Relaxed structures from a DFT study of atomic Si adsorbed on Si-terminated TiSi(210) (axes b < c < a)

They can include metastable forms and reference structures, such as a clean host or a free molecule. Learned potentials proposed many of the starting structures, and made any amorphous part.

A slab (Si33Ti32), relaxed in rev-vdW-DF2 with the first 36 atoms held:
65
Lattice="10.9641 0 0 -4.5495 8.8918 0 0 0 22.5" pbc="T T F"
Si -0.157 1.901 6
Si 4.657 3.206 6
Si -2.432 6.347 6
Si 2.382 7.652 6
Ti 2.087 3.151 6.142
Ti 6.984 4.295 6.142
Ti -0.188 7.597 6.142
Ti 4.709 8.741 6.142
Ti 1.447 0.019 6.636
Ti 6.344 1.162 6.636
Ti -0.828 4.465 6.636
Ti 4.069 5.608 6.636
Si 3.774 1.107 6.778
Si 8.588 2.413 6.778
Si 1.499 5.553 6.778
Si 6.313 6.859 6.778
Si 8.401 0.67 8.426
Si 2.251 1.975 8.426
Si 6.126 5.116 8.426
Si -0.024 6.421 8.426
Ti -0.319 1.92 8.568
Ti 4.578 3.064 8.568
Ti -2.594 6.366 8.568
Ti 2.303 7.51 8.568
Ti 7.73 3.234 9.062
Ti 1.663 4.377 9.062
Ti 5.455 7.68 9.062
Ti -0.612 8.823 9.062
Si 6.182 1.181 9.204
Si -0.907 4.322 9.204
Si 3.907 5.627 9.204
Si -3.182 8.768 9.204
Si -0.155 0.744 10.852
Si 3.72 3.885 10.852
Si -2.43 5.19 10.852
Si 1.445 8.331 10.852
Ti 8.234 0.748 10.971
Ti 2.17 1.823 11.04
Ti 5.96 5.11 11.038
Ti -0.104 6.27 11.044
Ti 5.324 2.01 11.509
Ti -0.749 3.147 11.506
Ti 3.041 6.411 11.498
Ti -3.002 7.587 11.503
Si 1.512 4.342 11.634
Si 5.394 7.53 11.578
Si -0.757 8.804 11.621
Si 7.63 3.137 11.693
Si 3.783 8.341 13.076
Ti -0.303 0.59 13.382
Ti 3.576 3.949 13.366
Ti -2.486 5.096 13.366
Ti 1.28 8.395 13.397
Si 1.28 2.714 13.516
Si -0.968 7.175 13.521
Si 6.177 3.956 13.564
Ti 2.934 0.829 13.772
Ti 0.651 5.265 13.78
Ti 5.54 6.439 13.829
Ti 7.875 1.807 13.867
Si 5.206 1.881 14.19
Si -0.957 3.202 14.181
Si 2.941 6.347 14.242
Si -3.198 7.636 14.18
Si 4.191 8.452 15.323

A slab (Si33Ti32), relaxed in rev-vdW-DF2 with the first 36 atoms held:
65
Lattice="10.9641 0 0 -4.5495 8.8918 0 0 0 22.5" pbc="T T F"
Si -0.157 1.901 6
Si 4.657 3.206 6
Si -2.432 6.347 6
Si 2.382 7.652 6
Ti 2.087 3.151 6.142
Ti 6.984 4.295 6.142
Ti -0.188 7.597 6.142
Ti 4.709 8.741 6.142
Ti 1.447 0.019 6.636
Ti 6.344 1.162 6.636
Ti -0.828 4.465 6.636
Ti 4.069 5.608 6.636
Si 3.774 1.107 6.778
Si 8.588 2.413 6.778
Si 1.499 5.553 6.778
Si 6.313 6.859 6.778
Si 8.401 0.67 8.426
Si 2.251 1.975 8.426
Si 6.126 5.116 8.426
Si -0.024 6.421 8.426
Ti -0.319 1.92 8.568
Ti 4.578 3.064 8.568
Ti -2.594 6.366 8.568
Ti 2.303 7.51 8.568
Ti 7.73 3.234 9.062
Ti 1.663 4.377 9.062
Ti 5.455 7.68 9.062
Ti -0.612 8.823 9.062
Si 6.182 1.181 9.204
Si -0.907 4.322 9.204
Si 3.907 5.627 9.204
Si -3.182 8.768 9.204
Si -0.155 0.744 10.852
Si 3.72 3.885 10.852
Si -2.43 5.19 10.852
Si 1.445 8.331 10.852
Ti 8.229 0.697 11.036
Ti 2.176 1.816 11.032
Ti 5.947 5.132 11.036
Ti -0.103 6.269 11.042
Ti 5.328 2.004 11.514
Ti -0.752 3.142 11.505
Ti 3.047 6.441 11.526
Ti -3.014 7.595 11.51
Si 7.622 3.138 11.624
Si 1.51 4.351 11.619
Si 5.351 7.576 11.632
Si -0.745 8.794 11.628
Ti -0.218 0.629 13.352
Ti 3.535 3.869 13.358
Ti -2.492 5.079 13.358
Ti 1.324 8.369 13.361
Si 1.274 2.699 13.495
Si 6.172 3.939 13.514
Si -0.952 7.165 13.52
Si 3.911 8.381 13.509
Ti 2.945 0.829 13.767
Ti 7.851 1.91 13.771
Ti 0.68 5.255 13.785
Ti 5.631 6.402 13.826
Si 5.25 1.833 14.185
Si -0.945 3.18 14.186
Si 2.966 6.297 14.212
Si -3.17 7.659 14.197
Si 4.528 4.843 15.471

A slab (Si33Ti32), relaxed in rev-vdW-DF2 with the first 36 atoms held:
65
Lattice="10.9641 0 0 -4.5495 8.8918 0 0 0 22.5" pbc="T T F"
Si -0.157 1.901 6
Si 4.657 3.206 6
Si -2.432 6.347 6
Si 2.382 7.652 6
Ti 2.087 3.151 6.142
Ti 6.984 4.295 6.142
Ti -0.188 7.597 6.142
Ti 4.709 8.741 6.142
Ti 1.447 0.019 6.636
Ti 6.344 1.162 6.636
Ti -0.828 4.465 6.636
Ti 4.069 5.608 6.636
Si 3.774 1.107 6.778
Si 8.588 2.413 6.778
Si 1.499 5.553 6.778
Si 6.313 6.859 6.778
Si 8.401 0.67 8.426
Si 2.251 1.975 8.426
Si 6.126 5.116 8.426
Si -0.024 6.421 8.426
Ti -0.319 1.92 8.568
Ti 4.578 3.064 8.568
Ti -2.594 6.366 8.568
Ti 2.303 7.51 8.568
Ti 7.73 3.234 9.062
Ti 1.663 4.377 9.062
Ti 5.455 7.68 9.062
Ti -0.612 8.823 9.062
Si 6.182 1.181 9.204
Si -0.907 4.322 9.204
Si 3.907 5.627 9.204
Si -3.182 8.768 9.204
Si -0.155 0.744 10.852
Si 3.72 3.885 10.852
Si -2.43 5.19 10.852
Si 1.445 8.331 10.852
Ti 8.231 0.683 11.03
Ti 2.174 1.821 11.036
Ti 5.954 5.146 11.038
Ti -0.104 6.268 11.041
Ti 5.322 1.992 11.509
Ti -0.754 3.138 11.518
Ti 3.042 6.437 11.512
Ti -3.021 7.599 11.496
Si 7.623 3.135 11.61
Si 1.514 4.342 11.633
Si 5.349 7.575 11.64
Si -0.754 8.794 11.629
Ti -0.241 0.648 13.355
Ti 3.575 3.89 13.359
Si 6.14 3.896 13.444
Ti -2.538 5.127 13.37
Ti 1.314 8.354 13.355
Si 1.293 2.724 13.521
Si -0.975 7.192 13.524
Si 3.901 8.309 13.528
Ti 7.847 1.837 13.726
Ti 2.929 0.838 13.771
Ti 0.63 5.259 13.782
Ti 5.607 6.335 13.803
Si 5.226 1.825 14.199
Si -0.98 3.177 14.174
Si 2.95 6.248 14.193
Si -3.225 7.683 14.16
Si 7.784 3.751 15.397
